Relaxed structures from a DFT study of an N vacancy near the interface of SiO2 on Si3N4

They can include metastable forms and reference structures, such as a clean host or a free molecule. Learned potentials proposed many of the starting structures, and made any amorphous part.

A periodic cell (H11N80O75Si97, net moment 1 μB), relaxed in r2SCAN:
263
Lattice="11.3 0 0 0 11.3 0 0.0291 0.0511 25.4063" pbc="T T T"
O 6.255 10.133 0.129
Si 1.067 7.898 0.218
Si 6.846 8.622 0.244
Si 3.182 9.755 0.341
O 10.48 10.595 0.308
O 8.974 5.91 0.351
N 10.688 7.879 0.457
Si 9.622 2.279 0.657
O 4.976 5.916 0.804
O 11.085 2.969 0.863
N 4.109 8.344 0.853
N 1.64 9.363 0.939
Si 1.152 2.042 1.041
Si 6.121 4.806 1.087
N 3.771 11.175 1.09
N 8.299 3.13 1.268
Si 3.479 3.89 1.254
Si 5.5 10.937 1.276
Si 9.969 6.637 1.405
N 6.262 1.066 1.598
O 2.539 2.62 1.646
N 5.068 3.544 1.733
N 9.262 0.907 1.811
Si 1.505 6.337 1.845
N 6.593 7.973 1.83
N 11.222 5.576 1.936
Si 10.613 11.162 1.864
Si 7.77 1.628 2.054
N 0.666 0.93 2.213
N 2.686 5.095 2.188
N 7.104 5.301 2.426
Si 5.006 8.438 2.391
Si 1.285 9.28 2.639
Si 5.513 2.187 2.715
Si 8.046 3.921 2.787
N 5.2 10.081 2.795
N 9.126 7.121 2.899
N 10.952 9.843 2.882
Si 3.759 11.058 2.89
Si 7.373 6.942 2.956
H 10.25 9.118 2.986
N 1.451 7.641 3.131
N 7.08 2.575 3.394
Si 11.002 4.671 3.395
H 3.578 6.963 3.514
N 2.385 10.259 3.539
N 4.308 1.295 3.624
N 0.904 3.487 3.672
N 9.512 3.893 3.699
Si 2.402 4.334 3.736
N 4.39 7.526 3.711
Si 0.708 1.759 3.821
H 9.704 1.842 4.045
N 10.474 1.351 4.468
Si 9.654 6.732 4.531
N 11.163 6.019 4.612
N 6.819 7.391 4.586
N 2.433 5.724 4.677
Si 1.335 6.961 4.723
N 1.948 1.208 4.914
N 3.449 3.581 4.892
Si 3.52 1.921 5.079
N 8.443 5.561 5.122
Si 1.894 10.779 5.119
H 7.416 2.483 5.199
Si 5.237 7.236 5.171
Si 9.056 4.028 5.431
N 0.329 10.446 5.674
Si 10.285 0.345 5.78
N 9.265 7.793 5.845
N 8.077 2.725 5.947
Si 3.302 5.011 5.909
Si 7.786 6.853 5.925
N 4.859 5.691 6.023
N 1.852 7.717 6.223
N 3.069 10.175 6.246
H 10.917 4.953 6.336
N 8.924 10.704 6.266
H 5.55 10.723 6.38
N 10.212 4.285 6.624
N 5.063 8.308 6.562
N 4.17 1.584 6.664
Si 3.349 8.551 6.805
Si 9.293 9.102 6.887
Si 4.284 11.173 6.951
N 10.732 0.875 7.322
N 2.277 5.172 7.337
Si 5.788 5.29 7.431
N 6.999 6.574 7.401
Si 0.352 10.659 7.381
Si 7.478 2.51 7.539
N 6.071 3.564 7.64
Si 1.835 6.8 7.735
N 7.696 9.184 7.742
Si 7.986 10.918 7.743
N 6.801 0.89 7.909
Si 6.328 8.159 7.856
N 10.758 9.302 7.949
Si 4.681 2.576 8.082
N 1.631 0.222 8.15
Si 10.263 3.809 8.228
N 0.595 3.171 8.275
N 3.171 7.695 8.328
Si 0.535 1.51 8.418
N 8.931 2.736 8.504
Si 1.967 4.079 8.617
N 4.224 10.872 8.68
N 3.272 3.103 8.882
N 4.903 5.553 8.855
N 0.586 6.962 8.934
Si 5.67 0.392 9.232
N 8.879 11.189 9.188
Si 0.242 8.616 9.295
Si 4.3 7.027 9.448
Si 2.603 10.979 9.431
N 5.618 8.163 9.469
Si 9.407 1.487 9.593
N 10.224 4.875 9.574
H 5.283 4.995 9.612
N 5.109 1.882 9.707
N 1.701 9.556 9.867
N 11.091 1.287 9.981
H 9.376 4.835 10.121
N 1.718 4.85 10.152
Si 0.25 5.751 10.197
N 6.467 10.666 10.3
Si 3.574 2.308 10.416
N 2.423 1 10.673
Si 8.054 11.196 10.678
Si 5.865 9.156 10.847
N 10.905 8.695 10.887
N 8.438 1.598 10.99
N 3.867 6.506 11.042
H 8.796 7.058 11.036
Si 0.654 0.871 11.382
Si 2.928 5.032 11.351
Si 1.177 9.221 11.465
N 3.669 3.484 11.715
N 11.167 6.259 11.836
Si 9.974 7.549 11.762
O 7.042 8.752 11.93
N 4.465 9.191 11.919
N 8.706 10.766 12.233
Si 3.764 7.651 12.324
N 0.951 10.682 12.283
N 2.033 8.021 12.408
Si 9.081 1.181 12.499
N 10.783 1.602 12.608
O 2.228 5.416 12.781
O 5.606 4.746 12.933
Si 1.149 6.617 12.939
Si 7.441 9.947 13.004
N 6.089 11.072 13.044
Si 4.528 3.542 13.258
N 9.619 8.167 13.32
Si 4.609 10.256 13.327
H 10.187 8.986 13.52
O 3.257 11.132 13.547
O 5.413 2.249 13.6
O 8.046 1.642 13.69
N 4.657 7.062 13.76
Si 1.694 10.742 13.815
Si 6.007 5.967 13.918
O 7.46 6.752 13.906
Si 6.512 1.152 13.97
Si 0.111 1.883 14.149
O 1.202 3.065 14.198
O 0.838 6.875 14.524
Si 8.423 7.944 14.523
O 0.896 0.552 14.642
O 3.605 3.737 14.626
O 1.51 9.421 14.701
N 7.581 9.447 14.652
N 4.855 9.553 14.911
O 10.258 2.186 15.221
O 6.177 5.157 15.327
Si 4.523 7.923 15.255
Si 2.256 3.266 15.428
O 6.397 0.535 15.485
Si 1.531 8.011 15.475
Si 6.299 10.192 15.636
O 3.055 7.627 15.845
O 9.137 7.76 15.961
O 2.434 1.837 16.241
O 5.639 7.399 16.341
O 1.535 4.327 16.477
Si 6.335 5.964 16.716
Si 10.241 1.975 16.817
O 10.514 5.759 16.808
O 0.823 8.205 16.909
O 8.748 1.532 17.178
Si 9.318 6.764 17.219
O 6.194 9.947 17.246
O 0.085 0.938 17.271
O 7.84 6.077 17.31
Si 1.692 0.865 17.373
Si 0.213 4.639 17.412
O 1.96 10.54 17.513
O 10.582 3.34 17.577
O 5.498 5.135 17.782
Si 1.205 9.22 18.132
O 4.698 2.777 18.332
Si 7.982 1.766 18.573
O 7.289 3.234 18.634
Si 5.841 10.751 18.613
O 4.382 0.142 18.711
O 6.836 0.686 18.74
O 2.269 1.557 18.725
O 9.677 7.463 18.651
O 11.073 9.676 18.749
Si 5.806 3.89 18.75
O 0.578 5.09 18.908
Si 3.844 1.626 19.093
O 2.054 8.365 19.257
Si 9.964 8.797 19.544
O 9.068 1.443 19.722
O 8.536 9.512 19.773
O 6.01 9.812 19.93
O 5.691 4.564 20.21
O 3.782 6.492 20.238
Si 0.714 4.904 20.507
Si 2.456 7.404 20.528
O 3.963 2.089 20.635
O 1.828 3.743 20.691
Si 7.345 9.787 20.854
O 1.268 6.369 20.977
Si 4.782 5.545 21.118
O 10.583 8.675 21.053
Si 8.966 0.924 21.254
O 10.636 4.449 21.292
Si 3.109 3.16 21.49
O 7.664 11.259 21.503
O 10.244 11.296 21.618
O 2.833 8.332 21.813
O 8.911 2.341 22.049
O 3.936 4.468 22.006
O 5.715 6.474 22.033
O 7.213 8.651 22.002
Si 10.807 9.873 22.151
Si 10.008 3.472 22.468
O 1.076 10.103 22.471
O 2.604 2.281 22.727
Si 6.755 7.36 22.891
O 11.22 2.545 22.994
Si 2.161 9.068 23.079
O 8.05 6.453 23.27
O 10.073 9.381 23.496
Si 1.372 2.767 23.623
O 1.448 4.445 23.635
O 9.314 4.292 23.693
O 1.358 7.988 24.015
O 3.578 6.534 24.102
O 3.203 9.794 24.097
Si 8.311 5.338 24.431
N 6.066 7.772 24.409
Si 2.495 5.346 24.506
H 9.493 1.815 24.708
O 1.506 1.787 24.903
O 6.892 4.756 25.013
O 3.439 4.134 25.067
Si 9.944 9.259 25.094
Si 4.66 7.162 25.17
O 8.418 8.891 25.373

A periodic cell (H11N80O75Si97, charge +1), relaxed in r2SCAN:
263
Lattice="11.3 0 0 0 11.3 0 0.0291 0.0511 25.4063" pbc="T T T"
O 6.406 10.156 0.172
O 10.517 10.941 0.203
O 9.069 6.068 0.3
Si 7.044 8.662 0.262
Si 3.186 9.71 0.311
Si 9.57 2.268 0.663
N 0.274 6.983 0.718
O 11.08 2.877 0.755
O 5.062 5.918 0.811
N 4.152 8.339 0.844
N 1.625 9.327 0.868
Si 1.171 2.021 1.019
Si 6.211 4.803 1.13
N 3.799 11.123 1.063
Si 3.532 3.935 1.166
Si 5.541 10.934 1.27
N 8.311 3.162 1.36
O 2.568 2.667 1.542
Si 10.112 6.392 1.493
N 6.252 1.098 1.59
N 9.235 0.917 1.849
N 5.081 3.596 1.788
N 6.707 7.987 1.82
Si 10.62 11.223 1.844
Si 1.232 6.218 1.945
N 2.599 5.111 2.026
Si 7.752 1.64 2.111
N 0.714 0.924 2.213
N 11.126 5.221 2.186
Si 5.086 8.429 2.37
N 7.186 5.309 2.464
Si 1.264 9.193 2.564
Si 5.487 2.19 2.727
N 10.927 9.778 2.685
N 5.241 10.068 2.783
Si 8.06 3.898 2.909
N 9.242 7.088 2.911
Si 3.763 10.999 2.861
Si 7.471 6.952 2.966
H 10.194 9.141 2.974
N 1.366 7.556 3.133
N 7.039 2.562 3.449
H 3.625 6.947 3.442
N 2.384 10.157 3.49
N 4.288 1.249 3.588
Si 2.443 4.273 3.647
Si 11.001 4.477 3.669
N 4.45 7.487 3.662
Si 0.762 1.656 3.847
N 0.973 3.369 3.764
N 9.496 3.729 3.877
H 9.791 1.877 4.121
N 10.505 1.229 4.43
N 2.488 5.666 4.59
Si 9.706 6.673 4.569
N 6.863 7.399 4.579
Si 1.363 6.878 4.739
N 3.499 3.522 4.823
N 11.194 5.917 4.761
N 1.992 1.095 4.922
Si 3.539 1.859 5.065
N 8.437 5.526 5.104
Si 5.272 7.196 5.146
Si 1.918 10.67 5.097
H 7.426 2.394 5.251
Si 8.991 3.993 5.551
N 0.342 10.358 5.652
Si 10.297 0.266 5.769
Si 3.332 4.949 5.854
Si 7.803 6.828 5.925
N 9.297 7.738 5.864
N 8.068 2.647 6.012
N 4.886 5.64 5.99
N 1.895 7.64 6.208
N 3.087 10.099 6.238
N 8.934 10.64 6.271
H 5.557 10.673 6.38
H 10.709 5.112 6.502
N 5.086 8.247 6.555
N 4.182 1.534 6.654
N 10.083 4.36 6.768
Si 3.378 8.482 6.807
Si 9.316 9.047 6.906
Si 4.288 11.119 6.948
N 10.754 0.815 7.297
N 2.301 5.103 7.294
Si 5.792 5.241 7.422
N 7.012 6.519 7.393
Si 0.379 10.602 7.366
Si 7.467 2.446 7.597
N 6.069 3.514 7.659
Si 1.857 6.728 7.727
N 7.715 9.122 7.751
Si 7.997 10.858 7.752
N 6.806 0.824 7.93
Si 6.345 8.101 7.86
N 10.785 9.251 7.95
N 1.646 0.176 8.142
Si 4.681 2.521 8.083
N 0.582 3.131 8.268
Si 10.242 3.765 8.316
N 3.182 7.636 8.329
Si 0.54 1.463 8.402
N 8.932 2.668 8.545
Si 1.973 4.028 8.595
N 4.229 10.816 8.678
N 4.905 5.508 8.846
N 3.268 3.042 8.877
N 0.595 6.896 8.924
Si 5.673 0.332 9.241
N 8.894 11.121 9.196
Si 0.26 8.557 9.297
Si 2.61 10.93 9.43
Si 4.314 6.98 9.452
N 5.631 8.113 9.47
Si 9.418 1.415 9.61
H 5.296 4.946 9.596
N 5.11 1.826 9.707
N 10.236 4.806 9.669
N 1.713 9.506 9.87
N 11.104 1.233 9.97
N 1.75 4.812 10.138
Si 0.275 5.704 10.216
H 9.423 4.748 10.265
N 6.476 10.61 10.308
Si 3.581 2.262 10.418
N 2.43 0.954 10.673
Si 8.065 11.132 10.686
N 10.918 8.639 10.891
Si 5.877 9.102 10.853
N 8.445 1.532 10.999
N 3.892 6.469 11.052
H 8.807 7.001 11.064
Si 2.953 4.994 11.346
Si 0.668 0.828 11.372
Si 1.185 9.178 11.469
N 3.698 3.45 11.711
Si 9.987 7.499 11.781
N 11.192 6.218 11.854
O 7.046 8.7 11.948
N 4.475 9.158 11.922
N 8.722 10.708 12.244
Si 3.778 7.619 12.332
N 0.952 10.644 12.282
N 2.05 7.985 12.413
Si 9.098 1.125 12.503
N 10.796 1.566 12.598
O 2.253 5.378 12.778
Si 1.174 6.579 12.943
O 5.628 4.721 12.993
Si 7.442 9.907 13.01
N 6.102 11.046 13.04
Si 4.545 3.511 13.26
N 9.623 8.115 13.343
Si 4.614 10.243 13.315
H 10.192 8.935 13.539
O 3.265 11.128 13.525
O 5.43 2.221 13.6
O 8.071 1.6 13.695
N 4.66 7.047 13.787
Si 1.705 10.734 13.804
Si 6.53 1.126 13.963
Si 5.995 5.942 13.985
O 7.459 6.706 13.99
Si 0.128 1.879 14.129
O 1.21 3.072 14.171
O 0.864 6.845 14.527
Si 8.422 7.924 14.549
O 0.919 0.553 14.639
O 3.619 3.713 14.627
O 1.531 9.411 14.688
N 7.572 9.422 14.662
N 4.843 9.561 14.912
O 10.282 2.219 15.199
Si 4.519 7.937 15.263
Si 2.249 3.295 15.405
O 6.108 5.167 15.431
O 6.407 0.525 15.483
Si 1.543 8 15.457
Si 6.294 10.185 15.635
O 3.059 7.63 15.872
O 9.13 7.795 16
O 2.377 1.89 16.271
O 1.551 4.398 16.431
O 5.647 7.461 16.364
Si 10.221 2.042 16.793
O 10.498 5.786 16.81
Si 6.315 6.031 16.779
O 0.806 8.218 16.875
O 8.678 1.74 17.11
Si 9.312 6.791 17.245
O 11.311 0.952 17.278
O 6.18 9.979 17.258
Si 1.623 0.905 17.368
Si 0.24 4.691 17.375
O 7.83 6.112 17.355
O 1.935 10.589 17.472
O 10.649 3.374 17.573
O 5.455 5.319 17.93
Si 1.181 9.263 18.063
O 4.582 2.884 18.291
Si 7.907 1.92 18.504
Si 5.84 10.831 18.592
O 4.37 0.217 18.689
O 6.813 0.789 18.674
O 2.208 1.575 18.747
O 7.162 3.359 18.652
O 9.702 7.472 18.686
O 11.052 9.716 18.68
Si 5.676 3.979 18.775
O 0.628 5.157 18.872
Si 3.791 1.682 19.045
O 2.05 8.424 19.191
Si 9.973 8.848 19.519
O 9.012 1.664 19.638
O 8.531 9.536 19.732
O 6.025 9.947 19.946
O 5.441 4.5 20.314
O 3.732 6.552 20.305
Si 0.717 5.025 20.467
Si 2.415 7.528 20.495
O 3.962 2.164 20.605
O 1.906 3.92 20.693
Si 7.382 9.877 20.834
O 1.237 6.491 20.958
O 10.627 8.83 21.026
Si 9.024 1.07 21.134
Si 4.762 5.672 21.162
O 10.399 0.226 21.288
O 10.685 4.526 21.277
O 7.782 0.044 21.448
Si 3.07 3.164 21.46
O 2.834 8.499 21.721
O 8.975 2.435 22.016
O 7.218 8.731 21.981
Si 10.828 10.138 22.002
O 5.747 6.528 22.06
O 3.854 4.597 22.253
Si 10.047 3.566 22.464
O 1.078 10.289 22.457
O 2.6 2.307 22.703
Si 6.82 7.448 22.898
O 11.268 2.677 23.03
Si 2.155 9.199 23.005
O 8.103 6.511 23.23
O 9.841 9.957 23.271
Si 1.407 2.79 23.682
O 9.37 4.383 23.685
O 1.683 4.455 23.787
Si 3.218 4.986 23.841
O 1.335 8.082 23.843
O 3.68 6.507 24.107
O 3.224 9.821 24.063
Si 8.375 5.426 24.427
N 6.18 7.814 24.44
H 9.292 1.895 24.707
O 1.58 1.746 24.884
Si 10.033 9.639 24.85
O 3.829 4.021 24.954
O 6.987 4.811 25.036
Si 4.761 7.183 25.2
Si 0.599 8.43 25.265
O 8.649 8.94 25.377

A periodic cell (H11N80O75Si97, charge +1), relaxed in r2SCAN:
263
Lattice="11.3 0 0 0 11.3 0 0.0291 0.0511 25.4063" pbc="T T T"
O 6.266 10.119 0.12
Si 1.087 7.875 0.185
Si 6.862 8.613 0.25
O 8.977 5.926 0.343
Si 3.197 9.741 0.333
O 10.494 10.586 0.291
N 10.709 7.868 0.441
Si 9.631 2.269 0.633
O 11.111 2.943 0.793
O 4.996 5.881 0.814
N 4.112 8.318 0.847
N 1.654 9.341 0.913
Si 1.166 2.008 1.008
Si 6.164 4.786 1.108
N 3.788 11.158 1.079
Si 3.56 3.871 1.157
N 8.32 3.128 1.26
Si 5.518 10.928 1.269
Si 9.987 6.634 1.402
O 2.582 2.616 1.485
N 6.284 1.056 1.591
N 9.286 0.903 1.786
N 5.106 3.54 1.766
Si 1.516 6.32 1.82
N 6.608 7.953 1.823
Si 10.633 11.152 1.849
N 11.233 5.556 1.915
Si 7.793 1.618 2.045
N 2.701 5.061 2.062
N 0.695 0.916 2.195
N 7.146 5.292 2.431
Si 5.024 8.423 2.391
Si 1.3 9.266 2.614
Si 5.54 2.169 2.724
Si 8.08 3.906 2.793
N 5.218 10.065 2.781
N 9.154 7.122 2.894
N 10.971 9.831 2.861
Si 3.775 11.039 2.882
Si 7.403 6.935 2.961
H 10.263 9.114 2.986
N 1.47 7.62 3.087
N 7.113 2.554 3.39
Si 11.031 4.653 3.38
H 3.605 6.94 3.514
N 2.4 10.237 3.522
N 4.322 1.275 3.607
N 0.945 3.463 3.601
N 9.546 3.873 3.697
Si 2.449 4.308 3.65
N 4.411 7.514 3.705
Si 0.731 1.743 3.805
H 9.732 1.858 4.051
N 10.495 1.335 4.446
Si 9.684 6.718 4.529
N 2.471 5.701 4.59
N 11.194 5.999 4.591
N 6.843 7.383 4.58
Si 1.367 6.936 4.686
N 3.477 3.563 4.836
N 1.967 1.191 4.894
Si 3.536 1.907 5.063
N 8.468 5.55 5.105
Si 1.908 10.762 5.107
H 7.443 2.471 5.194
Si 5.261 7.224 5.166
Si 9.081 4.019 5.431
N 0.343 10.434 5.659
Si 10.3 0.336 5.768
N 9.292 7.777 5.84
N 8.101 2.717 5.942
Si 3.315 4.994 5.857
Si 7.81 6.84 5.919
N 4.87 5.677 5.999
N 1.886 7.688 6.18
N 3.083 10.161 6.231
H 10.947 4.942 6.34
N 8.94 10.692 6.252
H 5.559 10.715 6.364
N 5.083 8.297 6.55
N 4.181 1.577 6.647
N 10.233 4.281 6.622
Si 3.37 8.536 6.786
Si 9.313 9.091 6.879
Si 4.295 11.164 6.94
N 10.749 0.868 7.307
N 2.284 5.152 7.286
Si 5.794 5.278 7.416
N 7.011 6.559 7.386
Si 0.367 10.652 7.37
Si 7.493 2.5 7.533
N 6.085 3.554 7.625
Si 1.849 6.781 7.704
N 7.714 9.17 7.729
Si 8 10.907 7.731
Si 6.345 8.147 7.847
N 6.815 0.88 7.897
N 10.778 9.293 7.936
N 1.645 0.212 8.139
Si 4.697 2.565 8.07
Si 10.278 3.799 8.226
N 0.611 3.161 8.267
N 3.18 7.679 8.305
Si 0.55 1.501 8.408
N 8.946 2.727 8.496
Si 1.986 4.072 8.59
N 4.237 10.863 8.668
N 4.907 5.544 8.839
N 3.288 3.095 8.866
N 0.6 6.95 8.907
Si 5.684 0.381 9.222
N 8.893 11.177 9.176
Si 0.26 8.603 9.283
Si 4.309 7.02 9.436
Si 2.616 10.969 9.423
N 5.627 8.154 9.457
Si 9.418 1.476 9.583
N 10.24 4.866 9.568
H 5.293 4.989 9.595
N 5.122 1.872 9.694
N 1.717 9.546 9.861
N 11.102 1.279 9.97
H 9.396 4.825 10.121
N 1.743 4.853 10.125
Si 0.269 5.745 10.179
N 6.479 10.653 10.291
Si 3.587 2.301 10.403
N 2.435 0.994 10.662
Si 8.067 11.181 10.665
Si 5.876 9.143 10.839
N 10.917 8.682 10.876
N 8.446 1.584 10.977
N 3.885 6.502 11.037
H 8.806 7.042 11.02
Si 2.944 5.028 11.335
Si 0.664 0.867 11.371
Si 1.186 9.214 11.457
N 3.685 3.481 11.702
Si 9.983 7.533 11.749
N 11.183 6.249 11.82
O 7.051 8.736 11.926
N 4.478 9.181 11.917
N 8.716 10.756 12.225
Si 3.774 7.644 12.323
N 0.955 10.678 12.275
N 2.044 8.017 12.406
Si 9.087 1.172 12.486
N 10.787 1.597 12.601
O 2.24 5.408 12.767
Si 1.16 6.609 12.926
O 5.615 4.735 12.973
Si 7.449 9.937 12.993
N 6.097 11.062 13.038
Si 4.529 3.529 13.251
N 9.614 8.14 13.312
Si 4.615 10.251 13.319
H 10.186 8.956 13.516
O 3.262 11.126 13.541
O 5.409 2.234 13.594
O 8.052 1.64 13.675
N 4.653 7.06 13.779
Si 1.696 10.745 13.805
Si 6.519 1.147 13.956
Si 5.988 5.954 13.966
O 7.449 6.724 13.973
Si 0.103 1.884 14.143
O 1.172 3.088 14.209
O 0.848 6.868 14.514
Si 8.423 7.938 14.524
O 0.912 0.565 14.638
O 3.598 3.721 14.616
N 7.585 9.441 14.644
O 1.499 9.428 14.695
N 4.857 9.559 14.913
O 10.245 2.173 15.219
Si 4.516 7.935 15.266
Si 2.245 3.285 15.417
O 6.105 5.16 15.401
O 6.412 0.538 15.477
Si 1.526 8.014 15.46
Si 6.308 10.196 15.621
O 3.046 7.646 15.86
O 9.148 7.792 15.966
O 2.399 1.869 16.263
O 5.618 7.422 16.382
O 1.562 4.376 16.465
Si 10.225 2.009 16.816
O 10.517 5.784 16.799
Si 6.323 5.996 16.762
O 0.808 8.214 16.895
O 8.712 1.655 17.201
Si 9.321 6.787 17.212
O 6.21 9.965 17.241
O 0.042 0.946 17.291
O 7.848 6.094 17.305
Si 1.651 0.884 17.369
Si 0.233 4.675 17.381
O 1.94 10.563 17.508
O 10.626 3.365 17.567
O 5.541 5.222 17.928
Si 1.179 9.24 18.103
O 4.672 2.805 18.302
Si 7.966 1.809 18.613
Si 5.847 10.771 18.596
O 4.38 0.161 18.694
O 6.824 0.72 18.744
O 2.246 1.565 18.736
O 9.678 7.47 18.657
O 11.052 9.698 18.73
O 7.247 3.266 18.785
Si 5.757 3.901 18.806
O 0.6 5.129 18.887
Si 3.828 1.637 19.046
O 2.026 8.386 19.245
Si 9.958 8.813 19.536
O 9.068 1.446 19.734
O 8.528 9.52 19.779
O 6.001 9.84 19.923
O 5.449 4.444 20.323
O 3.694 6.468 20.287
Si 0.671 4.964 20.48
Si 2.39 7.454 20.529
O 3.955 2.126 20.609
O 1.845 3.84 20.705
Si 7.334 9.802 20.849
O 1.21 6.416 20.992
O 10.596 8.7 21.038
Si 4.731 5.602 21.151
Si 8.967 0.928 21.265
O 10.617 4.468 21.261
Si 3.027 3.096 21.457
O 7.664 11.265 21.514
O 10.251 11.315 21.642
O 2.836 8.356 21.801
O 7.18 8.652 21.986
O 8.914 2.353 22.051
O 5.697 6.464 22.057
O 3.814 4.526 22.24
Si 10.813 9.882 22.154
Si 9.986 3.506 22.454
O 1.082 10.119 22.478
O 2.564 2.233 22.701
Si 6.76 7.379 22.905
O 11.233 2.635 22.988
Si 2.167 9.083 23.082
O 8.045 6.457 23.253
O 10.083 9.364 23.486
Si 1.36 2.721 23.665
O 9.314 4.322 23.677
O 1.659 4.378 23.8
Si 3.196 4.905 23.833
O 1.402 7.963 23.99
O 3.625 6.432 24.103
O 3.23 9.792 24.086
Si 8.313 5.356 24.433
N 6.064 7.758 24.415
H 9.474 1.819 24.681
O 1.481 1.669 24.868
O 3.836 3.957 24.939
O 6.899 4.76 25.006
Si 9.958 9.247 25.088
Si 4.677 7.133 25.199
O 8.428 8.872 25.349
